Relaxed surfaces of CuZn2GaTe4 (I-42m)

Miller indices refer to the conventional cell with roughly a = 6.1 Å, c = 12.2 Å. A slab's termination, or an adsorbate's site, needn't be the most stable one. Unless it was free, the lattice is the bulk crystal's, which may come from another functional.

A (001) slab with Cu2Ga2Te10 beyond the crystal's formula (4 Cu, 4 Ga, 18 Te and 4 Zn atoms), relaxed in r2SCAN:
30
Lattice="6.0773 0 0 0 12.1546 0 0 0 29.4448" pbc="T T F"
Te 2.885 6.067 8.673
Te 1.941 1.005 10.229
Te 4.462 4.426 10.225
Te 1.361 7.758 10.22
Te 3.956 11.121 10.225
Cu 2.951 2.886 11.692
Ga 5.942 6.099 11.651
Cu 2.919 9.259 11.677
Ga 5.994 12.137 11.732
Te 1.419 4.484 13.092
Te 4.412 7.71 13.134
Te 4.547 1.594 13.254
Te 1.348 10.516 13.28
Zn 2.862 6.127 14.571
Zn 3.001 12.095 14.628
Zn 6.039 3.098 14.816
Zn 5.9 9.066 14.873
Te 1.509 1.445 16.191
Te 4.387 4.677 16.165
Te 1.373 7.484 16.31
Te 4.458 10.709 16.353
Ga 2.956 3.057 17.713
Cu 5.99 0.153 17.753
Cu 5.957 5.934 17.768
Ga 2.903 9.094 17.794
Te 4.979 2.033 19.216
Te 0.917 4.072 19.22
Te 4.4 7.435 19.225
Te 1.423 10.767 19.219
Te 5.924 9.126 20.772

A (001) slab with CuGaTe4 beyond the crystal's formula (4 Cu, 4 Ga, 16 Te and 6 Zn atoms), relaxed in r2SCAN:
30
Lattice="6.0773 0 0 0 12.1546 0 0 0 26.3632" pbc="T T F"
Te 4.818 10.233 8.504
Te 1.508 1.607 8.577
Te 4.004 5.174 8.698
Te 1.897 7.098 8.706
Zn 3.527 0.169 8.879
Cu 5.973 12.115 9.956
Cu 5.97 6.138 10.126
Ga 2.82 3.255 10.175
Ga 3.135 8.988 10.152
Te 4.536 1.573 11.482
Te 1.497 10.596 11.557
Te 1.251 4.659 11.74
Te 4.658 7.626 11.795
Zn 3.1 12.086 13.033
Zn 2.96 6.141 13.13
Zn 5.999 2.975 13.233
Zn 0.061 9.184 13.33
Te 1.62 1.49 14.568
Te 4.29 4.457 14.623
Te 4.535 10.674 14.807
Te 1.498 7.543 14.881
Ga 0.097 0.128 16.211
Cu 2.932 2.978 16.237
Ga 5.859 5.861 16.188
Cu 2.935 9.156 16.407
Zn 0.488 8.947 17.484
Te 4.936 2.018 17.657
Te 0.965 3.942 17.665
Te 4.546 7.509 17.786
Te 1.78 11.038 17.859

A (001) slab with Te4Zn2 beyond the crystal's formula (4 Cu, 4 Ga, 20 Te and 10 Zn atoms), relaxed in r2SCAN:
38
Lattice="6.0773 0 0 0 12.1546 0 0 0 29.4448" pbc="T T F"
Te 4.023 2.025 7.213
Te 2.043 4.035 7.215
Zn 6.07 3.029 8.672
Zn 3.365 0.476 9.226
Zn 2.711 5.591 9.219
Te 1.462 7.658 10.019
Te 4.633 10.576 10.025
Te 1.363 1.558 10.374
Te 4.709 4.509 10.372
Cu 3.053 9.111 11.492
Cu 3.027 3.04 11.725
Ga 0.134 6.222 11.748
Ga 5.947 12.008 11.769
Te 4.519 7.686 13.135
Te 1.585 10.534 13.133
Te 4.476 1.519 13.224
Te 1.581 4.567 13.224
Zn 6.027 3.08 14.705
Zn 3.091 6.119 14.738
Zn 0.052 9.075 14.707
Zn 2.988 12.113 14.74
Te 1.438 1.52 16.221
Te 4.62 10.626 16.221
Te 4.623 4.659 16.311
Te 1.48 7.507 16.309
Ga 2.909 3.186 17.676
Ga 3.173 8.971 17.697
Cu 6.065 12.153 17.719
Cu 0.014 6.082 17.953
Te 4.402 1.481 19.071
Te 1.67 10.685 19.073
Te 1.595 4.617 19.42
Te 4.501 7.535 19.425
Zn 0.326 2.562 20.219
Zn 5.75 9.602 20.226
Zn 3.032 0.01 20.773
Te 0.985 1.014 22.232
Te 5.082 11.158 22.229

A (001) slab with Te10Zn4 beyond the crystal's formula (2 Cu, 2 Ga, 18 Te and 8 Zn atoms), relaxed in r2SCAN:
30
Lattice="6.0773 0 0 0 12.1546 0 0 0 29.3333" pbc="T T F"
Te 5.975 6.072 8.651
Te 4.957 0.982 10.08
Te 1.544 4.417 10.114
Te 4.338 7.737 10.114
Te 0.923 11.175 10.079
Zn 2.94 0.001 11.632
Zn 6.046 2.879 11.635
Zn 2.941 6.078 11.626
Zn 5.914 9.277 11.634
Te 4.475 4.471 13.095
Te 1.405 7.684 13.095
Te 1.548 1.548 13.276
Te 4.333 10.606 13.275
Ga 5.979 6.078 14.611
Ga 5.979 0 14.722
Cu 3.074 3.039 14.667
Cu 2.808 9.116 14.667
Te 1.548 4.529 16.057
Te 4.333 7.625 16.059
Te 4.475 1.607 16.239
Te 1.405 10.547 16.239
Zn 2.941 -0.001 17.707
Zn 6.046 3.198 17.698
Zn 2.94 6.077 17.701
Zn 5.914 8.955 17.699
Te 1.544 1.66 19.219
Te 4.338 10.495 19.219
Te 4.957 5.096 19.254
Te 0.923 7.056 19.254
Te 5.975 0.005 20.682

A (001) slab (2 Cu, 2 Ga, 8 Te and 4 Zn atoms), relaxed in r2SCAN:
16
Lattice="6.0773 0 0 0 6.0773 0 0 0 26.3632" pbc="T T F"
Zn 0 3.039 8.526
Te 4.38 1.289 8.583
Te 1.697 4.788 8.583
Cu 3.039 3.039 10.036
Ga 0 0 10.194
Te 1.548 1.596 11.64
Te 4.529 4.481 11.64
Zn 3.039 0 13.135
Zn 0 3.039 13.228
Te 4.586 1.443 14.724
Te 1.491 4.635 14.724
Ga 3.039 3.039 16.169
Cu 0 0 16.327
Zn 3.039 0 17.837
Te 1.341 1.749 17.78
Te 4.736 4.328 17.78

A (001) slab with Te4Zn2 beyond the crystal's formula (1 Cu, 1 Ga, 8 Te and 4 Zn atoms), relaxed in r2SCAN:
14
Lattice="6.0773 0 0 0 6.0773 0 0 0 23.3932" pbc="T T F"
Te 1.003 1.003 7.098
Te 5.074 5.074 7.098
Zn 3.039 0 8.633
Zn 0 3.039 8.633
Te 4.475 1.602 10.209
Te 1.602 4.475 10.209
Ga 0 0 11.697
Cu 3.039 3.039 11.697
Te 1.602 1.602 13.184
Te 4.475 4.475 13.184
Zn 3.039 0 14.76
Zn 0 3.039 14.76
Te 5.074 1.003 16.295
Te 1.003 5.074 16.295

A (001) slab with Cu2Te4 beyond the crystal's formula (6 Cu, 4 Ga, 20 Te and 8 Zn atoms), relaxed in r2SCAN:
38
Lattice="6.0773 0 0 0 12.1546 0 0 0 29.3333" pbc="T T F"
Te 1.026 2.028 7.181
Te 5.052 4.049 7.181
Ga 3.039 3.039 8.706
Cu 0.409 0.494 9.05
Cu 5.668 5.584 9.05
Te 4.549 7.621 9.953
Te 1.529 10.611 9.953
Te 4.473 1.431 10.257
Te 1.604 4.647 10.257
Zn 0 9.116 11.471
Zn 0 3.039 11.671
Zn 3.206 6.25 11.67
Zn 2.871 11.981 11.67
Te 1.544 1.531 13.209
Te 4.533 4.547 13.209
Te 1.536 7.669 13.158
Te 4.541 10.563 13.158
Cu 3.039 3.039 14.667
Ga 0 6.121 14.667
Cu 3.039 9.116 14.667
Ga 0 12.111 14.667
Te 4.533 1.531 16.124
Te 1.544 4.547 16.124
Te 4.541 7.669 16.175
Te 1.536 10.563 16.175
Zn 0 3.039 17.662
Zn 2.871 6.25 17.664
Zn 3.206 11.981 17.664
Zn 0 9.116 17.862
Te 1.604 1.431 19.076
Te 4.473 4.647 19.076
Te 1.529 7.621 19.381
Te 4.549 10.611 19.381
Cu 5.668 0.494 20.283
Cu 0.409 5.584 20.283
Ga 3.039 3.039 20.627
Te 5.052 2.028 22.152
Te 1.026 4.049 22.152

A (001) slab with Cu2Te10Zn4 beyond the crystal's formula (4 Cu, 2 Ga, 18 Te and 8 Zn atoms), relaxed in r2SCAN:
32
Lattice="6.0773 0 0 0 12.1546 0 0 0 29.3333" pbc="T T F"
Te 2.478 2.673 8.832
Cu 0.914 0.824 9.533
Te 1.438 10.561 9.962
Te 0.942 4.982 10.078
Te 4.822 7.179 10.064
Te 4.558 1.391 10.24
Zn 5.995 9.051 11.513
Zn 2.942 6.143 11.566
Zn 2.828 11.975 11.633
Zn 5.872 3.221 11.69
Te 1.376 1.567 13.119
Te 4.446 10.524 13.144
Te 1.471 7.64 13.208
Te 4.277 4.564 13.279
Ga 5.942 12.126 14.647
Cu 2.78 3.039 14.667
Ga 5.942 6.106 14.686
Cu 2.958 9.116 14.667
Te 4.277 1.514 16.054
Te 1.471 10.591 16.126
Te 1.376 4.511 16.214
Te 4.446 7.708 16.19
Zn 5.872 2.857 17.643
Zn 2.828 6.257 17.7
Zn 5.995 9.181 17.821
Zn 2.942 12.089 17.767
Te 4.558 4.686 19.093
Te 0.942 1.096 19.255
Te 4.822 11.052 19.27
Te 1.438 7.671 19.371
Cu 0.914 5.253 19.801
Te 2.478 3.404 20.501

A (001) slab with Ga4Te12Zn4 beyond the crystal's formula (2 Cu, 6 Ga, 20 Te and 8 Zn atoms), relaxed in r2SCAN:
36
Lattice="6.0773 0 0 0 12.1546 0 0 0 29.3333" pbc="T T F"
Te 2.082 0.99 7.11
Te 3.995 11.165 7.11
Ga 2.829 2.444 9.09
Ga 3.248 9.71 9.09
Te 1.504 4.508 9.894
Te 4.574 7.646 9.894
Te 4.798 1.354 10.244
Te 1.28 10.8 10.244
Zn 3.039 6.077 11.471
Zn 3.039 0 11.74
Zn 0.061 3.107 11.672
Zn 6.017 9.048 11.672
Te 4.526 4.574 13.123
Te 1.551 7.581 13.123
Te 1.567 1.581 13.242
Te 4.51 10.573 13.242
Ga 0 6.077 14.645
Ga 0 0 14.688
Cu 3.128 3.039 14.667
Cu 2.949 9.116 14.667
Te 1.567 4.496 16.092
Te 4.51 7.659 16.092
Te 4.526 1.503 16.21
Te 1.551 10.651 16.21
Zn 3.039 6.077 17.593
Zn 0.061 2.97 17.662
Zn 6.017 9.184 17.662
Zn 3.039 0 17.862
Te 4.798 4.723 19.089
Te 1.28 7.432 19.089
Te 1.504 1.569 19.439
Te 4.574 10.586 19.439
Ga 2.829 3.633 20.244
Ga 3.248 8.521 20.244
Te 2.082 5.087 22.224
Te 3.995 7.067 22.224

A (001) slab with Cu2Te4Zn2 beyond the crystal's formula (6 Cu, 4 Ga, 20 Te and 10 Zn atoms), relaxed in r2SCAN:
40
Lattice="6.0773 0 0 0 12.1546 0 0 0 32.4148" pbc="T T F"
Te 4.379 1.744 8.536
Te 1.697 10.42 8.535
Cu 0.004 0.009 8.703
Zn 3.042 0.002 9.948
Zn 5.594 2.655 10.584
Zn 0.481 9.499 10.579
Te 4.433 4.702 11.632
Te 1.647 7.455 11.63
Te 1.58 1.529 11.743
Te 4.498 10.626 11.74
Cu 3.101 3.123 13.138
Ga 0.002 6.08 13.127
Cu 2.978 9.032 13.14
Ga 0.001 12.153 13.22
Te 4.516 1.58 14.678
Te 1.546 4.521 14.669
Te 4.537 7.639 14.668
Te 1.559 10.572 14.678
Zn 0.007 3.05 16.219
Zn 3.034 6.089 16.18
Zn 6.073 9.104 16.235
Zn 3.046 12.143 16.196
Te 1.477 1.459 17.737
Te 4.598 4.622 17.737
Te 1.498 7.555 17.746
Te 4.585 10.672 17.746
Ga 3.039 3.04 19.195
Cu 6.016 6.161 19.275
Ga 3.04 9.113 19.287
Cu 0.062 12.07 19.276
Te 4.619 1.509 20.672
Te 1.459 4.567 20.675
Te 4.686 7.738 20.785
Te 1.394 10.491 20.783
Zn 2.556 0.384 21.831
Zn 3.52 5.694 21.836
Zn 0.003 3.037 22.467
Cu 3.042 3.03 23.712
Te 1.34 1.295 23.879
Te 4.736 4.773 23.88

A (001) slab with Ga4Te12Zn6 beyond the crystal's formula (2 Cu, 6 Ga, 20 Te and 10 Zn atoms), relaxed in r2SCAN:
38
Lattice="6.0773 0 0 0 12.1546 0 0 0 32.4148" pbc="T T F"
Te 1.728 2.077 8.367
Te 4.35 10.078 8.367
Zn 3.039 0 8.547
Ga 2.691 2.783 10.582
Ga 3.386 9.372 10.582
Te 4.63 1.445 11.585
Te 1.4 4.715 11.626
Te 4.677 7.44 11.626
Te 1.447 10.71 11.585
Zn 3.039 0 13.18
Zn 6.042 3.078 13.173
Zn 3.039 6.077 13.206
Zn 0.035 9.077 13.173
Te 1.532 1.561 14.696
Te 4.545 10.594 14.696
Te 4.511 4.528 14.751
Te 1.566 7.626 14.751
Ga 0 0 16.19
Cu 3 3.039 16.207
Ga 0 6.077 16.225
Cu 3.077 9.116 16.207
Te 4.511 1.549 17.664
Te 1.532 4.516 17.718
Te 4.545 7.638 17.718
Te 1.566 10.606 17.664
Zn 3.039 0 19.209
Zn 6.042 2.999 19.242
Zn 3.039 6.077 19.235
Zn 0.035 9.155 19.242
Te 1.4 1.362 20.788
Te 4.63 4.632 20.83
Te 1.447 7.522 20.83
Te 4.677 10.792 20.788
Ga 2.691 3.294 21.832
Ga 3.386 8.86 21.832
Zn 3.039 6.077 23.868
Te 1.728 4.001 24.048
Te 4.35 8.154 24.048
